Relaxed structures: F-43m BeTe(110) on Pnma LaCrO3(100)

2 cells of BeTe(110) on 1 of LaCrO3(100), with [001] along [001]; the film is strained by −2.3% and −3.0% in the plane and +1.5% along its normal. The learned potential PET-MAD placed the film on the substrate, for up to three pairs of terminations. DFT then relaxed up to 6 Å on each side of the interface, with the rest of the substrate held and the rest of the film rigid, and the same atoms of each slab alone.

The interface (20 Be, 14 Cr, 14 La, 42 O and 20 Te atoms), relaxed in r2SCAN+rVV10:
110
Lattice="5.5128 0 0 0 7.74 0 0 0 51.84" pbc="T T F"
O 3.784 0.079 6.665
O 3.779 3.79 6.663
O 0.411 1.936 7.501
La 2.916 5.806 7.522
Cr 5.374 0.075 7.702
La 2.815 1.937 7.729
Cr 5.372 3.796 7.701
O 5.368 5.802 7.684
O 1.535 4.082 8.781
O 1.533 7.529 8.778
O 4.346 0.261 9.294
O 4.344 3.605 9.294
La 0.088 5.804 10.23
Cr 2.759 0.011 10.387
O 2.404 1.934 10.383
Cr 2.759 3.859 10.388
O 3.11 5.805 10.364
La 0 1.935 10.576
O 1.263 4.156 11.641
O 1.264 7.452 11.641
O 4.004 0.288 11.925
O 4.004 3.582 11.925
La 2.73 5.805 13.05
O 0.384 1.935 13.118
Cr 0 0 13.161
Cr 0 3.87 13.161
O 5.129 5.805 13.203
La 2.783 1.935 13.272
O 1.509 4.158 14.396
O 1.509 7.452 14.396
O 4.266 0.288 14.66
O 4.266 3.582 14.66
La 0.026 5.805 15.784
Cr 2.756 0 15.896
O 2.372 1.935 15.853
Cr 2.756 3.87 15.896
O 3.14 5.805 15.938
La 5.486 1.935 16.007
O 1.247 4.158 17.131
O 1.247 7.452 17.131
O 4.004 0.288 17.395
O 4.004 3.582 17.395
La 2.73 5.805 18.519
Cr 0 0 18.631
O 0.384 1.935 18.588
Cr 0 3.87 18.631
La 2.783 1.935 18.742
O 5.129 5.805 18.673
O 1.52 4.128 19.839
O 1.52 7.482 19.839
O 4.261 0.235 20.166
O 4.261 3.635 20.166
O 2.398 1.935 21.308
La 5.478 5.805 21.253
Cr 2.715 0.001 21.379
La 5.459 1.935 21.449
Cr 2.715 3.869 21.379
O 3.029 5.805 21.436
O 1.138 4.064 22.529
O 1.138 7.546 22.529
O 3.831 0.235 23.014
O 3.831 3.635 23.013
O 0.238 1.935 23.843
O 5.166 5.805 23.799
Cr 5.488 3.893 24.032
La 2.658 5.805 24.016
Cr 5.488 7.717 24.032
La 2.549 1.935 24.204
O 1.51 4.003 25.261
O 1.509 7.607 25.261
Be 0.74 3.968 26.612
Be 0.74 7.644 26.612
Te 4.679 1.936 26.711
Te 4.577 5.806 26.779
Te 1.911 0.003 28.768
Be 3.339 1.937 28.771
Te 1.911 3.87 28.768
Be 3.325 5.807 28.832
Be 0.556 0.008 30.797
Te 4.655 1.937 30.804
Be 0.556 3.866 30.797
Te 4.668 5.807 30.826
Te 1.901 0.002 32.824
Be 3.312 1.935 32.825
Te 1.901 3.872 32.824
Be 3.312 5.805 32.825
Be 0.556 0 34.852
Te 4.657 1.937 34.851
Be 0.556 3.87 34.852
Te 4.657 5.807 34.851
Te 1.901 0.002 36.877
Be 3.312 1.935 36.878
Te 1.901 3.872 36.877
Be 3.312 5.805 36.878
Be 0.556 0 38.904
Te 4.657 1.937 38.903
Be 0.556 3.87 38.904
Te 4.657 5.807 38.903
Te 1.887 0.003 40.933
Be 3.298 1.938 40.896
Te 1.887 3.873 40.933
Be 3.298 5.808 40.896
Te 4.652 1.939 42.908
Te 4.652 5.809 42.908
Be 0.567 0.004 43.015
Be 0.567 3.874 43.015
Be 2.884 1.936 44.478
Be 2.884 5.806 44.478
Te 1.761 0.002 45.148
Te 1.761 3.872 45.148

The strained slab of F-43m BeTe(110) alone (20 Be and 20 Te atoms), relaxed in r2SCAN+rVV10:
40
Lattice="5.5128 0 0 0 7.74 0 0 0 32" pbc="T T F"
Te 4.482 1.935 6.703
Te 4.483 5.805 6.703
Be 0.109 0 7.366
Be 0.109 3.87 7.365
Be 3.284 1.935 8.846
Be 3.284 5.805 8.846
Te 1.86 0 8.945
Te 1.86 3.871 8.945
Te 4.601 1.936 10.922
Te 4.602 5.806 10.922
Be 0.507 0.001 10.964
Be 0.507 3.871 10.964
Te 1.861 0.002 12.961
Be 3.272 1.935 12.962
Te 1.861 3.872 12.961
Be 3.272 5.804 12.962
Be 0.516 -0.001 14.988
Te 4.617 1.936 14.987
Be 0.516 3.869 14.988
Te 4.617 5.807 14.987
Te 1.861 0.002 17.014
Be 3.272 1.935 17.015
Te 1.861 3.872 17.014
Be 3.272 5.804 17.015
Be 0.516 -0.001 19.041
Te 4.617 1.936 19.04
Be 0.516 3.869 19.041
Te 4.617 5.807 19.04
Be 3.258 1.937 21.033
Be 3.258 5.807 21.033
Te 1.848 0.002 21.07
Te 1.848 3.872 21.07
Te 4.613 1.939 23.045
Te 4.613 5.809 23.045
Be 0.527 0.004 23.151
Be 0.527 3.874 23.151
Be 2.845 1.936 24.615
Be 2.845 5.806 24.615
Te 1.721 0.001 25.284
Te 1.721 3.871 25.284

The interface (20 Be, 14 Cr, 14 La, 42 O and 20 Te atoms), relaxed in r2SCAN+rVV10:
110
Lattice="5.5128 0 0 0 7.74 0 0 0 53.76" pbc="T T F"
O 1.984 0.02 7.441
O 3.777 3.854 7.485
Cr 0.359 0.042 8.427
O 0.194 1.935 8.429
O 5.299 5.967 8.393
La 2.791 2.012 8.52
Cr 5.338 3.875 8.505
La 2.885 5.902 8.473
O 1.504 4.112 9.467
O 4.057 0.247 9.812
O 1.262 7.555 10.05
O 4.347 3.708 10.131
La 0.024 5.82 11.143
Cr 2.74 0.041 11.239
O 2.385 1.991 11.172
Cr 2.768 3.875 11.249
O 3.068 5.811 11.229
La 5.477 1.873 11.281
O 1.236 4.157 12.432
O 1.303 7.46 12.582
O 4.004 0.288 12.743
O 4.004 3.582 12.743
O 0.384 1.935 13.936
La 2.73 5.805 13.868
Cr 0 0 13.979
Cr 0 3.87 13.979
O 5.129 5.805 14.021
La 2.783 1.935 14.09
O 1.509 4.158 15.214
O 1.509 7.452 15.214
O 4.266 0.288 15.478
O 4.266 3.582 15.478
La 0.026 5.805 16.602
Cr 2.756 0 16.714
O 2.372 1.935 16.671
Cr 2.756 3.87 16.714
La 5.486 1.935 16.825
O 3.14 5.805 16.756
O 1.247 4.158 17.95
O 1.247 7.452 17.95
O 4.004 0.288 18.213
O 4.004 3.582 18.213
La 2.73 5.805 19.337
Cr 0 0 19.449
O 0.384 1.935 19.406
Cr 0 3.87 19.449
O 5.129 5.805 19.491
La 2.783 1.935 19.56
O 1.556 4.107 20.652
O 4.167 0.265 20.836
O 1.414 7.469 20.79
O 4.3 3.6 20.973
La 0.032 5.803 22.141
La 0.001 1.91 22.227
O 2.448 1.9 22.182
Cr 2.772 3.847 22.182
O 3.108 5.769 22.215
Cr 2.789 7.698 22.176
O 1.202 4.04 23.326
O 4.247 0.185 23.431
O 1.478 7.454 23.681
O 3.985 3.578 23.769
O 0.337 1.848 24.719
O 5.19 5.723 24.712
La 2.702 1.882 24.837
La 2.831 5.783 24.817
Cr 0.11 3.78 24.917
Cr 5.412 7.657 24.924
O 1.856 3.953 25.936
O 3.687 0.107 25.999
Be 1.324 4.297 27.309
Be 4.152 0.406 27.425
Te 0.544 6.652 27.486
Te 4.934 2.841 27.611
Te 2.745 0.881 29.539
Be 1.223 2.813 29.512
Te 2.658 4.771 29.506
Be 1.362 6.736 29.738
Be 4.007 0.897 31.592
Te 5.441 2.792 31.564
Be 4.001 4.688 31.57
Te 5.364 6.673 31.587
Te 2.648 0.866 33.591
Be 1.236 2.799 33.592
Te 2.648 4.736 33.591
Be 1.236 6.668 33.592
Be 3.993 0.864 35.618
Te 5.404 2.801 35.617
Be 3.993 4.734 35.618
Te 5.404 6.671 35.617
Te 2.648 0.866 37.643
Be 1.236 2.799 37.644
Te 2.648 4.736 37.643
Be 1.236 6.668 37.644
Be 3.993 0.864 39.671
Te 5.404 2.801 39.67
Be 3.993 4.734 39.671
Te 5.404 6.671 39.67
Te 2.661 0.866 41.7
Be 1.251 2.801 41.662
Te 2.661 4.736 41.7
Be 1.251 6.671 41.662
Te 5.409 2.803 43.674
Te 5.409 6.673 43.674
Be 3.981 0.868 43.781
Be 3.981 4.738 43.781
Be 1.664 2.8 45.245
Be 1.664 6.67 45.245
Te 2.788 0.865 45.914
Te 2.788 4.735 45.914
